Relaxed crystal structures

NH3 (P212121), relaxed in r2SCAN+D4:
{"group": "P2_12_12_1", "cell": {"a": 3.434, "b": 5.668, "c": 5.825}, "sites": [["N", "4a", 0.0097, 0.0039, 0.388], ["H", "4a", 0.0233, 0.3399, 0.1815], ["H", "4a", 0.1242, 0.9797, 0.5477], ["H", "4a", 0.235, 0.434, 0.5876]]}

LiNH2 (I-4), relaxed in r2SCAN+D4:
{"group": "I-4", "cell": {"a": 4.916, "c": 10.209}, "sites": [["Li", "2a", 0, 0, 0], ["Li", "2c", 0, 0.5, 0.25], ["Li", "4e", 0, 0, 0.2436], ["N", "8g", 0.2323, 0.2553, 0.1336], ["H", "8g", 0.0808, 0.3321, 0.6243], ["H", "8g", 0.1087, 0.7301, 0.442]]}

Ge(NH2)2F2 (C2/m), relaxed in r2SCAN+D4:
{"group": "C2/m", "cell": {"a": 10.323, "b": 2.975, "c": 4.903, "beta": 105.31}, "sites": [["Ge", "2a", 0, 0, 0], ["N", "4i", 0.3961, 0, 0.7809], ["H", "4i", 0.2985, 0, 0.791], ["H", "4i", 0.3971, 0, 0.5737], ["F", "4i", 0.1136, 0, 0.7668]]}

Si(NH2)2F2 (C2/m), relaxed in r2SCAN+D4:
{"group": "C2/m", "cell": {"a": 10.157, "b": 2.833, "c": 4.857, "beta": 105.38}, "sites": [["Si", "2a", 0, 0, 0], ["N", "4i", 0.3989, 0, 0.7879], ["H", "4i", 0.2996, 0, 0.7953], ["H", "4i", 0.3997, 0, 0.5791], ["F", "4i", 0.1059, 0, 0.7823]]}

(C2H10N2)Br2 (C2/m), relaxed in r2SCAN+D4:
{"group": "C2/m", "cell": {"a": 15.129, "b": 4.79, "c": 4.78, "beta": 100.56}, "sites": [["C", "4i", 0.0292, 0, 0.1469], ["H", "4i", 0.1668, 0, 0.3159], ["H", "8j", 0.0174, 0.1856, 0.2671], ["H", "8j", 0.141, 0.1739, 0.0091], ["N", "4i", 0.1253, 0, 0.1208], ["Br", "4i", 0.3488, 0, 0.3338]]}

Ga(NH3)2F3 (C2/m), relaxed in r2SCAN+D4:
{"group": "C2/m", "cell": {"a": 9.602, "b": 3.977, "c": 6.789, "beta": 132.09}, "sites": [["Ga", "2a", 0, 0, 0], ["N", "4i", 0.2796, 0, 0.2825], ["H", "4i", 0.3278, 0, 0.469], ["H", "8j", 0.1625, 0.295, 0.7308], ["F", "2b", 0, 0.5, 0], ["F", "4i", 0.0183, 0, 0.7389]]}

Cd(NH2)I (Pmma), relaxed in r2SCAN+D4:
{"group": "Pmma", "cell": {"a": 6.838, "b": 4.476, "c": 6.081}, "sites": [["Cd", "2a", 0, 0, 0], ["N", "2e", 0.25, 0, 0.2118], ["H", "4k", 0.25, 0.1802, 0.314], ["I", "2f", 0.25, 0.5, 0.7369]]}

Cd(NH2)I (Pnma), relaxed in r2SCAN+D4:
{"group": "Pnma", "cell": {"a": 6.726, "b": 4.453, "c": 13.495}, "sites": [["Cd", "4c", 0.5893, 0.25, 0.2181], ["N", "4c", 0.7939, 0.25, 0.3416], ["H", "8d", 0.7707, 0.0699, 0.3864], ["I", "4c", 0.8065, 0.75, 0.118]]}
